Relaxed surfaces of NiMgO2 (P42/mmc)

Miller indices refer to the conventional cell with roughly a = 4.2 Å, c = 8.4 Å. A slab's termination, or an adsorbate's site, needn't be the most stable one. Unless it was free, the lattice is the bulk crystal's, which may come from another functional.

A (112) slab (24 Mg, 24 Ni and 48 O atoms), relaxed in r2SCAN+U:
96
Lattice="5.9237 0 0 0 10.2617 0 0 0 28.8256" pbc="T T F"
O 1.332 0.717 7.317
O 3.156 3.365 7.341
O 3.177 8.491 7.336
O 1.3 5.922 7.354
Mg 1.66 2.412 8.146
Mg 2.812 5.029 8.237
Mg 1.646 7.604 8.217
Ni 2.802 10.149 8.202
Mg 0.042 0.074 8.512
Ni 4.368 2.653 8.478
Ni 0.065 5.208 8.469
Ni 4.392 7.747 8.467
O 2.961 1.682 9.617
O 5.858 1.761 9.567
O 1.464 4.229 9.601
O 4.497 4.343 9.57
O 2.992 6.789 9.59
O 5.883 6.905 9.564
O 1.464 9.332 9.586
O 4.495 9.443 9.568
Ni 1.486 0.857 10.778
Mg 4.419 0.859 10.795
Mg 0.013 3.413 10.779
Ni 2.947 3.416 10.776
Ni 1.489 5.979 10.778
Mg 4.433 5.977 10.796
Ni 0.009 8.546 10.8
Mg 2.952 8.547 10.78
O 0.002 0.009 11.993
O 1.48 2.559 12.001
O 4.437 2.569 11.996
O 0.003 5.136 11.994
O 2.954 5.121 11.995
O 1.483 7.686 11.999
O 4.433 7.694 11.994
O 2.954 10.253 11.992
Mg 2.958 1.709 13.207
Ni 5.921 1.709 13.203
Mg 1.477 4.273 13.205
Ni 4.44 4.273 13.202
Ni 2.957 6.837 13.206
Mg 5.921 6.837 13.204
Mg 1.478 9.403 13.204
Ni 4.44 9.404 13.202
O 1.479 0.847 14.413
O 4.441 0.856 14.413
O 2.959 3.417 14.417
O 5.921 3.418 14.413
O 1.477 5.978 14.413
O 4.439 5.987 14.412
O 2.959 8.548 14.413
O 5.921 8.548 14.409
Ni 1.478 2.562 15.624
Mg 4.44 2.562 15.621
Mg 2.959 5.128 15.622
Ni 5.919 5.129 15.62
Ni 1.478 7.693 15.623
Mg 4.439 7.693 15.621
Ni 2.959 10.256 15.623
Mg 5.92 10.256 15.619
O 2.964 1.695 16.833
O 5.916 1.713 16.834
O 1.471 4.271 16.831
O 4.445 4.28 16.827
O 2.965 6.829 16.831
O 5.916 6.844 16.831
O 1.475 9.396 16.83
O 4.442 9.407 16.825
Mg 1.457 0.844 18.031
Ni 4.448 0.847 18.047
Ni 2.971 3.42 18.026
Mg 5.914 3.418 18.046
Mg 1.471 5.988 18.03
Ni 4.451 5.986 18.048
Ni 5.909 8.55 18.049
Mg 2.975 8.553 18.047
O 5.923 0.021 19.209
O 4.426 2.633 19.24
O 0.03 5.176 19.236
O 4.426 7.736 19.225
O 1.533 2.523 19.258
O 2.921 5.06 19.261
O 1.535 7.622 19.256
O 2.896 10.205 19.259
Mg 3.004 1.63 20.314
Ni 1.406 9.312 20.348
Ni 1.43 4.218 20.358
Ni 3.027 6.757 20.357
Ni 5.764 1.816 20.624
Mg 4.608 4.361 20.609
Mg 5.774 6.936 20.589
Mg 4.622 9.554 20.68
O 4.293 0.987 21.508
O 0.216 3.474 21.489
O 4.261 6.043 21.472
O 0.194 8.6 21.485

A (201) slab (48 Mg, 48 Ni and 96 O atoms), relaxed in r2SCAN+U with the first 80 atoms held:
192
Lattice="8.3775 0 0 -4.1823 17.2692 0 0 0 26.0017" pbc="T T F"
Ni 0 0.003 10.714
O 2.095 0.008 10.713
Ni 4.189 0.003 10.714
O 6.284 0.008 10.713
Mg -2.091 8.638 10.715
O 0.003 8.633 10.715
Mg 2.098 8.638 10.715
O 4.192 8.633 10.715
Mg 0.002 6.607 11.223
O 2.096 6.607 11.223
Mg 4.19 6.607 11.223
O 6.285 6.607 11.223
Ni -2.09 15.241 11.223
O 0.005 15.241 11.223
Ni 2.099 15.241 11.223
O 4.194 15.241 11.223
O 0 4.581 11.731
Mg 2.094 4.576 11.732
O 4.189 4.581 11.731
Mg 6.283 4.576 11.732
O -2.092 13.205 11.733
Ni 0.003 13.21 11.732
O 2.097 13.205 11.733
Ni 4.192 13.21 11.732
Ni 0 2.544 12.239
O 2.094 2.544 12.239
Ni 4.189 2.544 12.239
O 6.283 2.544 12.239
Mg -2.091 11.178 12.239
O 0.003 11.178 12.239
Mg 2.098 11.178 12.239
O 4.192 11.178 12.239
O 0 0.507 12.747
Mg 2.094 0.512 12.746
O 4.189 0.507 12.747
Mg 6.283 0.512 12.746
Ni 0.004 9.147 12.746
Ni 4.192 9.147 12.746
O -2.09 9.152 12.745
O 2.098 9.152 12.745
O 0.002 7.116 13.255
Ni 2.096 7.116 13.255
O 4.19 7.116 13.255
Ni 6.285 7.116 13.255
O -2.089 15.75 13.255
Mg 0.005 15.75 13.255
O 2.099 15.75 13.255
Mg 4.194 15.75 13.255
Ni 0 5.084 13.764
O 2.094 5.079 13.765
Ni 4.188 5.084 13.764
O 6.283 5.079 13.765
Mg -2.091 13.719 13.764
O 0.003 13.724 13.763
Mg 2.098 13.719 13.764
O 4.192 13.724 13.763
O 0 3.053 14.271
Mg 2.094 3.053 14.271
O 4.189 3.053 14.271
Mg 6.283 3.053 14.271
O -2.091 11.687 14.271
Ni 0.003 11.687 14.271
O 2.098 11.687 14.271
Ni 4.192 11.687 14.271
Ni 0 1.021 14.777
O 2.095 1.026 14.777
Ni 4.189 1.021 14.777
O 6.284 1.026 14.777
Mg -2.091 9.656 14.778
O 0.003 9.651 14.778
Mg 2.098 9.656 14.778
O 4.192 9.651 14.778
Mg 0.002 7.624 15.287
O 2.096 7.624 15.287
Mg 4.19 7.624 15.287
O 6.285 7.624 15.287
Ni -2.089 16.259 15.287
O 0.005 16.259 15.287
Ni 2.099 16.259 15.287
O 4.194 16.259 15.287
O 2.095 5.396 7.12
O 6.284 5.396 7.12
Mg 0.001 5.371 7.227
Mg 4.189 5.371 7.227
Ni -2.084 13.957 7.197
O 0 13.991 7.152
Ni 2.104 13.957 7.197
O 4.189 13.991 7.152
O 0 3.451 7.7
Mg 2.094 3.476 7.734
O 4.189 3.451 7.7
Mg 6.283 3.476 7.734
O -2.096 12.082 7.714
Ni 0 12.106 7.734
O 2.093 12.082 7.714
Ni 4.189 12.106 7.734
Ni 0 1.506 8.236
O 2.094 1.511 8.206
Ni 4.189 1.506 8.236
O 6.283 1.511 8.206
Mg -2.092 10.132 8.228
O 0.002 10.126 8.18
Mg 2.097 10.132 8.228
O 4.191 10.126 8.18
Ni 0.003 8.184 8.728
O 2.099 8.172 8.698
Ni 4.192 8.184 8.728
O 6.287 8.172 8.698
Mg -2.088 16.841 8.73
O 0.006 16.806 8.695
Mg 2.1 16.841 8.73
O 4.195 16.806 8.695
O 0.001 6.146 9.107
Ni 2.095 6.126 9.07
O 4.19 6.146 9.107
Ni 6.284 6.126 9.07
O -2.09 14.768 9.069
Mg 0.004 14.779 9.055
O 2.099 14.768 9.069
Mg 4.193 14.779 9.055
Ni 0 4.061 9.707
O 2.094 4.062 9.723
Ni 4.189 4.061 9.707
O 6.283 4.062 9.723
Mg -2.092 12.693 9.723
O 0.002 12.717 9.72
Mg 2.096 12.693 9.723
O 4.191 12.717 9.72
O 0 2.043 10.234
Mg 2.094 2.044 10.229
O 4.189 2.043 10.234
Mg 6.283 2.044 10.229
O -2.092 10.672 10.235
Ni 0.003 10.671 10.213
O 2.097 10.672 10.235
Ni 4.191 10.671 10.213
O 0 5.596 15.773
Mg 2.094 5.59 15.77
O 4.189 5.596 15.773
Mg 6.283 5.59 15.77
O -2.092 14.216 15.762
Ni 0.003 14.222 15.794
O 2.097 14.216 15.762
Ni 4.192 14.222 15.794
Ni 0 3.57 16.298
O 2.094 3.571 16.278
Ni 4.188 3.57 16.298
O 6.283 3.571 16.278
Mg -2.091 12.203 16.277
O 0.004 12.181 16.288
Mg 2.098 12.203 16.277
O 4.192 12.181 16.288
O 0 1.489 16.927
Mg 2.094 1.491 16.95
O 4.188 1.489 16.927
Mg 6.282 1.491 16.95
O -2.09 10.126 16.9
Ni 0.004 10.132 16.936
O 2.099 10.126 16.9
Ni 4.193 10.132 16.936
O 0.001 8.087 17.299
Ni 2.096 8.078 17.277
O 4.19 8.087 17.299
Ni 6.285 8.078 17.277
O -2.089 16.723 17.314
Mg 0.005 16.695 17.258
O 2.1 16.723 17.314
Mg 4.194 16.695 17.258
Ni -0.001 6.141 17.769
O 2.093 6.135 17.797
Ni 4.188 6.141 17.769
O 6.282 6.135 17.797
Mg -2.09 14.739 17.765
Mg 2.098 14.739 17.765
O 0.004 14.754 17.824
O 4.193 14.754 17.824
O 0 4.197 18.307
Mg 2.094 4.167 18.274
O 4.189 4.197 18.307
Mg 6.282 4.167 18.274
O -2.09 12.798 18.282
Ni 0.004 12.773 18.278
O 2.099 12.798 18.282
Ni 4.193 12.773 18.278
Ni -0.001 2.299 18.795
Ni 4.188 2.299 18.795
Mg -2.09 10.909 18.791
Mg 2.099 10.909 18.791
O 2.094 2.273 18.854
O 6.282 2.273 18.854
O 0.005 10.856 18.875
O 4.193 10.856 18.875
